Relaxed surfaces of PbLa2S4 (I-42d)

Miller indices refer to the conventional cell with roughly a = 8.8 Å, c = 8.8 Å. A slab's termination, or an adsorbate's site, needn't be the most stable one. Unless it was free, the lattice is the bulk crystal's, which may come from another functional.

A (100) slab (12 La, 6 Pb and 24 S atoms), relaxed in r2SCAN+rVV10:
42
Lattice="8.7435 0 0 0 8.7859 0 0 0 28.8189" pbc="T T F"
Pb 6.734 4.875 7.871
S 0.55 5.522 8.43
S 5.91 7.33 8.448
La 3.179 6.572 9.217
S 3.868 3.797 9.328
S 2.676 0.568 9.413
La 5.39 1.225 10.027
La 1.152 3.092 10.02
S 7.023 3.814 10.433
S 8.16 0.743 10.731
La 7.673 6.663 10.929
S 1.656 5.956 11.592
S 4.874 7.221 11.588
Pb 4.438 4.385 12.196
Pb 2.135 8.771 12.198
S 4.897 1.518 12.828
S 1.663 2.894 12.848
La 7.663 2.129 13.416
S 7.065 4.98 13.663
S 8.218 8.079 13.75
La 1.093 5.551 14.409
La 5.465 7.506 14.409
S 2.712 8.079 15.069
S 3.865 4.98 15.156
La 3.266 2.129 15.403
S 6.032 1.518 15.991
S 0.523 2.894 15.971
Pb 6.492 4.385 16.623
Pb 0.051 8.771 16.621
S 0.53 5.956 17.227
S 6.055 7.221 17.23
La 3.256 6.663 17.89
S 2.77 0.743 18.088
S 3.907 3.814 18.386
La 5.54 1.225 18.792
La 1.033 3.092 18.798
S 8.254 0.568 19.406
S 7.062 3.797 19.491
La 7.751 6.572 19.602
S 1.636 5.522 20.389
S 5.02 7.33 20.371
Pb 4.196 4.875 20.948

A (100) slab (12 La, 6 Pb and 24 S atoms), relaxed in r2SCAN+rVV10 with the first 14 atoms held:
42
Lattice="8.7435 0 0 0 8.7859 0 0 0 28.1632" pbc="T T F"
Pb 2.186 0 12.213
Pb 4.372 4.393 12.213
S 4.874 1.527 12.869
S 1.684 2.866 12.869
La 7.651 2.196 13.402
S 7.06 5.049 13.74
S 8.241 8.13 13.74
La 1.093 5.582 14.409
La 5.465 7.597 14.409
S 3.87 5.049 15.079
S 2.688 8.13 15.079
La 3.279 2.196 15.417
S 6.056 1.527 15.95
S 0.502 2.866 15.95
Pb 6.588 4.759 7.949
Pb 8.713 8.42 7.949
S 0.575 5.801 8.31
S 5.983 7.378 8.31
S 2.617 0.588 9.011
S 3.941 3.805 9.011
La 3.279 6.589 9.198
La 5.293 1.225 10.079
La 1.265 3.168 10.079
S 8.147 0.627 10.408
S 7.154 3.766 10.408
La 7.651 6.589 11.215
S 1.701 5.857 11.476
S 4.857 7.322 11.476
Pb 6.388 4.425 16.841
Pb 0.17 8.754 16.841
S 0.615 5.989 17.229
S 5.942 7.189 17.229
S 2.738 0.654 18.011
S 3.82 3.739 18.011
La 3.279 6.589 18.67
La 5.501 1.233 18.845
La 1.056 3.16 18.845
S 8.281 0.596 19.404
S 7.02 3.797 19.404
La 7.651 6.589 19.701
S 1.429 5.447 20.477
S 5.129 7.732 20.477

A (112) slab (12 La, 6 Pb and 24 S atoms), relaxed in r2SCAN+rVV10 with the first 18 atoms held:
42
Lattice="7.5966 0 0 0 12.4252 0 0 0 26.0783" pbc="T T F"
S 6.657 3.723 11.108
S 2.858 5.596 11.108
S 1.522 1.544 11.395
S 5.32 7.775 11.395
Pb 3.847 3.106 12.418
Pb 0.049 6.213 12.418
S 5.414 0.616 12.906
S 1.616 8.703 12.906
La 6.434 10.031 12.901
La 2.636 11.713 12.901
La 0.003 2.394 13.722
La 3.801 6.925 13.722
S 1.796 4.65 14.261
S 5.595 4.669 14.261
S 4.141 9.935 14.683
S 0.342 11.809 14.683
S 2.804 1.563 14.971
S 6.603 7.756 14.971
S 0.106 1.787 8.005
S 3.904 7.532 8.005
Pb 2.184 0.302 8.942
Pb 5.983 9.016 8.942
S 3.951 2.709 9.06
S 0.153 6.61 9.06
La 1.316 3.886 9.397
La 5.114 5.433 9.397
La 6.15 0.865 10.17
La 2.352 8.454 10.17
S 0.442 10.872 10.464
S 4.241 10.872 10.464
Pb 1.247 9.573 16.217
Pb 5.045 12.171 16.217
S 6.636 2.47 16.484
S 2.838 6.849 16.484
La 4.119 4.084 16.661
La 0.321 5.235 16.661
La 1.234 0.764 17.251
La 5.032 8.555 17.251
S 6.891 10.721 17.831
S 3.093 11.023 17.831
S 1.96 3.341 18.154
S 5.758 5.978 18.154

A (110) slab (16 La, 8 Pb and 32 S atoms), relaxed in r2SCAN+rVV10 with the first 18 atoms held:
56
Lattice="7.5966 0 0 -2.4669 14.3011 0 0 0 28.0652" pbc="T T F"
S 3.333 1.732 12.47
S 7.132 1.732 12.489
S 2.1 8.882 12.489
S 5.898 8.882 12.47
La -0.022 6.667 13.32
La 2.543 13.817 13.32
S 2.272 4.885 13.416
S 4.836 12.036 13.416
Pb 5.081 3.575 14.033
Pb 0.049 10.726 14.033
S 4.796 6.662 14.649
S -0.236 13.812 14.649
La 1.329 2.271 14.745
La 3.894 9.422 14.745
S 6.124 1.022 15.576
S -0.191 4.598 15.595
S 1.092 8.173 15.576
S 2.374 11.748 15.595
Pb 0.215 0.467 7.947
S -0.502 3.04 8.364
S 2.116 10.193 8.423
La 1.3 12.737 8.837
La 6.283 5.691 8.891
S 2.454 0.958 9.303
S 5.195 8.144 9.294
S -1.291 11.813 9.252
S 3.713 4.636 9.351
S 3.673 13.942 9.971
La 5.115 2.346 10.341
S 0.967 6.587 10.312
La 0.137 9.363 10.278
Pb 4.036 10.467 10.446
Pb 1.441 3.664 10.769
S 6.052 4.859 11.647
La 3.745 6.706 11.611
S 1.1 12.099 11.576
La -1.277 13.793 11.643
S -1.485 10.259 16.402
La 5.188 13 16.371
S 3.437 3.034 16.515
La 2.63 5.911 16.512
Pb 1.357 14.094 17.378
Pb -1.135 6.938 17.533
La 6.282 3.143 17.754
S 3.587 8.495 17.756
La 1.244 10.156 17.76
S 0.892 1.232 18.069
S 3.406 12.347 18.734
S 0.747 5.002 18.762
S 4.537 5.219 18.782
S -0.491 12.35 18.763
La 5.29 10.195 19.142
La 2.715 3.206 19.259
S -0.176 8.601 19.603
S 4.924 1.46 19.703
Pb 4.694 14.257 20.093

A (211) slab (12 La, 6 Pb and 24 S atoms), relaxed in r2SCAN+rVV10 with the first 18 atoms held:
42
Lattice="7.5966 0 0 -0.049 12.3951 0 0 0 26.3468" pbc="T T F"
S 1.043 7.663 11.359
S 4.747 9.435 11.404
S 6.03 5.403 11.574
S 2.223 11.591 11.58
La 7.526 10.097 12.556
La 3.845 6.999 12.704
La 5.127 3.062 13.041
Pb 1.282 1.577 13.078
S 2.325 4.56 13.134
S 6.07 0.135 13.201
Pb 0 6.228 13.974
La 3.728 10.94 14.011
S 2.051 8.597 14.386
S 5.849 8.606 14.402
S 3.608 1.476 14.943
S 7.312 3.248 14.988
S 4.787 5.403 15.164
S 0.949 11.61 15.158
S 2.463 3.257 7.963
S 7.113 5.453 8.083
S 3.593 11.438 8.107
La 4.925 3.987 9.069
La 1.721 0.836 9.16
Pb 6.283 7.581 9.44
S -0.015 10.666 9.389
La 2.523 9.333 9.543
S 3.57 6.495 9.574
La 1.244 4.72 10.179
Pb 5.269 12.089 10.191
S 7.12 2.327 10.486
S 3.412 2.32 10.967
La 2.477 3.901 16.051
La 6.419 0.854 16.207
La -0.007 9.064 16.509
Pb 4.014 7.866 16.655
S 1.24 6.302 16.804
S 5.083 10.826 16.791
La 6.494 4.721 17.451
Pb 2.816 0.607 17.573
S 0.764 2.35 17.937
S 4.579 2.701 17.895
S 6.041 7.401 18.286
